Relaxed structures from a DFT study of C on O's site in ZrO2 (P21/c); at a 3-fold site of O

They can include metastable forms, forms that only their symmetry keeps from distorting, and reference structures, such as a clean host or a free molecule. Many lattices were held, and may come from another functional. Learned potentials proposed many of the starting structures, and made any amorphous part.

A supercell with the defect (1 C, 47 O and 24 Zr atoms, charge +3, net moment 1 μB), relaxed in r2SCAN:
72
Lattice="-6.0151 5.2249 5.2704 -6.0151 -5.2249 5.2704 3.43 0 10.5114" pbc="T T T"
Zr -1.47 -0.193 3.701
O -3.633 0.328 4.054
Zr -4.743 2.467 4.255
C -3.419 -0.848 4.783
O -1.069 1.261 5.167
O -0.615 -1.335 5.296
O -5.792 3.97 5.349
O -5.883 -1.251 5.374
O -3.899 -3.353 6.053
O -3.343 -0.683 6.152
O -4.081 1.931 6.207
Zr -2.08 -2.525 6.35
Zr -2.221 2.801 6.37
Zr -5.251 0.271 6.738
Zr 0.026 0.229 6.791
O -6.665 -3.864 7.792
O -1.588 1.327 7.789
O -6.719 1.359 7.816
O -6.194 -1.319 7.99
O -1.237 -1.332 7.953
O -6.087 3.867 7.956
O -4.327 0.741 8.602
O -4.372 -4.38 8.696
O 0.746 0.876 8.69
O -9.503 0.942 8.763
Zr -7.804 -0.238 9.006
Zr 2.485 -0.212 8.975
Zr -2.57 -0.139 9.097
Zr -5.509 -2.784 9.422
Zr -5.452 2.33 9.389
O -8.925 -1.899 9.622
O -3.753 -1.757 9.618
O -3.755 3.425 9.667
O -7.119 1.278 10.417
O -1.956 1.25 10.464
O -6.65 -1.271 10.624
O -1.463 -1.261 10.657
O -4.784 -3.491 11.326
O -4.741 1.668 11.279
O 0.349 1.684 11.463
Zr -3.065 -2.432 11.611
Zr -3.044 2.82 11.656
Zr -11.053 0.243 12.029
Zr -5.954 0.171 12.05
Zr -0.826 0.115 12.079
O -9.3 -0.755 12.244
O -4.233 -0.891 12.331
O -4.314 4.286 12.354
O 0.904 -0.923 12.521
O -2.432 -3.901 13.03
O -7.512 1.336 13.047
O -2.237 1.329 13.109
O -7.066 -1.368 13.285
O -1.943 -1.386 13.254
O -1.953 3.893 13.284
O -5.19 0.91 13.945
Zr -8.64 -0.222 14.262
Zr -3.52 -0.232 14.254
Zr -6.422 -2.814 14.714
Zr -1.353 -2.844 14.668
Zr -6.406 2.384 14.696
O -4.723 -1.751 14.992
O -4.739 3.549 15.036
O -2.824 -3.949 15.673
O -7.976 1.261 15.663
O -2.904 1.285 15.689
O -7.51 -1.278 15.938
O -5.674 1.748 16.602
Zr -3.968 -2.387 16.91
Zr -3.95 2.842 16.895
Zr -6.85 0.221 17.326
O -5.118 -0.845 17.621

A supercell with the defect (1 C, 47 O and 24 Zr atoms, charge +3, net moment 1 μB), relaxed in HSE06:
72
Lattice="-6.0151 5.2249 5.2704 -6.0151 -5.2249 5.2704 3.43 0 10.5114" pbc="T T T"
Zr -1.47 -0.196 3.705
O -3.616 0.31 4.055
Zr -4.748 2.474 4.265
C -3.421 -0.859 4.777
O -1.055 1.263 5.162
O -0.622 -1.335 5.299
O -5.893 -1.25 5.376
O -5.804 3.967 5.354
O -3.88 -3.377 6.025
O -3.361 -0.707 6.138
O -4.07 1.915 6.188
Zr -2.075 -2.529 6.34
Zr -2.222 2.808 6.372
Zr -5.249 0.274 6.734
Zr 0.03 0.235 6.796
O -6.66 -3.869 7.79
O -1.575 1.329 7.787
O -6.706 1.359 7.809
O -6.203 -1.319 7.994
O -1.262 -1.333 7.955
O -6.096 3.87 7.962
O -4.314 0.753 8.585
O -4.355 -4.349 8.672
O 0.756 0.893 8.676
O -9.494 0.954 8.736
Zr -7.806 -0.238 8.999
Zr 2.477 -0.216 8.975
Zr -2.571 -0.135 9.103
Zr -5.505 -2.782 9.427
Zr -5.446 2.327 9.388
O -8.942 -1.871 9.647
O -3.768 -1.731 9.647
O -3.771 3.449 9.693
O -7.104 1.281 10.409
O -1.945 1.255 10.459
O -6.66 -1.269 10.631
O -1.473 -1.258 10.663
O -4.771 -3.507 11.31
O -4.724 1.647 11.258
O 0.36 1.671 11.447
Zr -3.067 -2.429 11.609
Zr -3.047 2.826 11.655
Zr -11.053 0.248 12.034
Zr -0.821 0.113 12.079
Zr -5.944 0.172 12.05
O -9.32 -0.78 12.275
O -4.244 -0.91 12.354
O -4.33 4.268 12.377
O 0.902 -0.93 12.527
O -2.421 -3.902 13.024
O -7.496 1.334 13.035
O -2.213 1.331 13.108
O -7.076 -1.363 13.294
O -1.952 -1.384 13.256
O -1.968 3.896 13.289
O -5.175 0.928 13.925
Zr -8.643 -0.222 14.26
Zr -3.522 -0.236 14.254
Zr -6.418 -2.812 14.719
Zr -1.349 -2.848 14.663
Zr -6.401 2.379 14.696
O -4.734 -1.735 15.011
O -4.751 3.564 15.053
O -2.812 -3.949 15.668
O -7.965 1.266 15.655
O -2.894 1.288 15.686
O -7.521 -1.278 15.945
O -5.664 1.733 16.582
Zr -3.968 -2.387 16.906
Zr -3.957 2.845 16.894
Zr -6.846 0.223 17.329
O -5.127 -0.862 17.637

A supercell with the defect (1 C, 47 O and 24 Zr atoms, charge +3, net moment 1 μB), relaxed in PBEsol:
72
Lattice="-6.0151 5.2249 5.2704 -6.0151 -5.2249 5.2704 3.43 0 10.5114" pbc="T T T"
Zr -1.465 -0.201 3.701
O -3.634 0.315 4.05
Zr -4.747 2.466 4.261
C -3.426 -0.854 4.78
O -1.069 1.261 5.167
O -0.613 -1.333 5.299
O -5.881 -1.249 5.372
O -5.794 3.969 5.351
O -3.886 -3.369 6.037
O -3.356 -0.697 6.145
O -4.073 1.92 6.198
Zr -2.075 -2.522 6.341
Zr -2.217 2.81 6.372
Zr -5.258 0.277 6.737
Zr 0.023 0.235 6.793
O -6.661 -3.864 7.792
O -1.584 1.328 7.791
O -6.717 1.359 7.815
O -6.198 -1.319 7.991
O -1.246 -1.333 7.954
O -6.085 3.863 7.957
O -4.32 0.746 8.595
O -4.363 -4.367 8.688
O -9.498 0.943 8.749
O 0.753 0.883 8.683
Zr -7.803 -0.244 9.002
Zr 2.487 -0.218 8.974
Zr -2.565 -0.142 9.102
Zr -5.511 -2.79 9.427
Zr -5.45 2.321 9.391
O -8.934 -1.886 9.636
O -3.763 -1.744 9.636
O -3.764 3.435 9.683
O -7.11 1.277 10.414
O -1.952 1.251 10.467
O -6.654 -1.27 10.627
O -1.464 -1.26 10.659
O -4.78 -3.497 11.32
O -4.733 1.661 11.275
O 0.357 1.679 11.449
Zr -3.064 -2.423 11.61
Zr -3.042 2.828 11.659
Zr -11.055 0.253 12.032
Zr -0.824 0.118 12.08
Zr -5.954 0.178 12.051
O -4.241 -0.899 12.343
O -9.313 -0.769 12.264
O -4.322 4.28 12.364
O 0.905 -0.923 12.522
O -2.431 -3.901 13.026
O -7.507 1.335 13.042
O -2.227 1.331 13.111
O -7.069 -1.368 13.287
O -1.944 -1.385 13.251
O -1.957 3.894 13.284
O -5.183 0.914 13.94
Zr -8.638 -0.229 14.263
Zr -3.516 -0.239 14.252
Zr -1.349 -2.852 14.664
Zr -6.422 -2.821 14.717
Zr -6.405 2.377 14.695
O -4.727 -1.745 14.999
O -4.743 3.553 15.041
O -2.82 -3.951 15.673
O -7.972 1.263 15.66
O -2.904 1.286 15.688
O -7.513 -1.278 15.94
O -5.668 1.744 16.595
Zr -3.967 -2.381 16.907
Zr -3.948 2.848 16.895
Zr -6.854 0.229 17.324
O -5.126 -0.854 17.627

A supercell with the defect (1 C, 47 O and 24 Zr atoms, charge +3, net moment 1 μB), relaxed in RPBE:
72
Lattice="-6.0151 5.2249 5.2704 -6.0151 -5.2249 5.2704 3.43 0 10.5114" pbc="T T T"
Zr -1.466 -0.199 3.701
O -3.635 0.33 4.055
Zr -4.743 2.467 4.255
C -3.417 -0.847 4.79
O -1.078 1.26 5.17
O -0.603 -1.335 5.295
O -5.785 3.977 5.346
O -5.878 -1.248 5.372
O -3.914 -3.33 6.081
O -3.338 -0.671 6.163
O -4.092 1.945 6.228
Zr -2.082 -2.52 6.351
Zr -2.221 2.8 6.37
Zr -5.261 0.271 6.743
Zr 0.025 0.23 6.79
O -6.674 -3.862 7.791
O -1.602 1.327 7.791
O -6.733 1.359 7.821
O -6.186 -1.322 7.987
O -1.224 -1.333 7.95
O -6.078 3.86 7.951
O -4.339 0.725 8.621
O -4.388 -4.408 8.719
O 0.733 0.857 8.709
O -9.507 0.935 8.787
Zr -7.806 -0.242 9.008
Zr 2.488 -0.212 8.974
Zr -2.569 -0.146 9.096
Zr -5.508 -2.786 9.42
Zr -5.451 2.327 9.389
O -8.916 -1.923 9.6
O -3.738 -1.781 9.591
O -3.739 3.404 9.646
O -7.131 1.277 10.418
O -1.966 1.247 10.47
O -6.641 -1.269 10.618
O -1.453 -1.259 10.652
O -4.795 -3.47 11.347
O -4.754 1.688 11.299
O 0.341 1.696 11.479
Zr -3.061 -2.429 11.61
Zr -3.04 2.822 11.657
Zr -11.053 0.247 12.027
Zr -5.959 0.173 12.047
Zr -0.827 0.12 12.08
O -9.286 -0.735 12.218
O -4.218 -0.867 12.304
O -4.301 4.303 12.333
O 0.905 -0.921 12.518
O -2.441 -3.899 13.033
O -7.523 1.338 13.052
O -2.246 1.332 13.112
O -7.057 -1.373 13.277
O -1.934 -1.388 13.251
O -1.94 3.893 13.281
O -5.202 0.894 13.961
Zr -8.638 -0.226 14.261
Zr -3.52 -0.234 14.25
Zr -6.427 -2.818 14.712
Zr -1.349 -2.839 14.673
Zr -6.409 2.382 14.694
O -4.715 -1.769 14.97
O -4.73 3.535 15.018
O -2.833 -3.947 15.675
O -7.986 1.257 15.666
O -2.916 1.284 15.69
O -7.499 -1.276 15.935
O -5.686 1.765 16.62
Zr -3.969 -2.386 16.909
Zr -3.949 2.844 16.895
Zr -6.854 0.225 17.327
O -5.11 -0.828 17.604
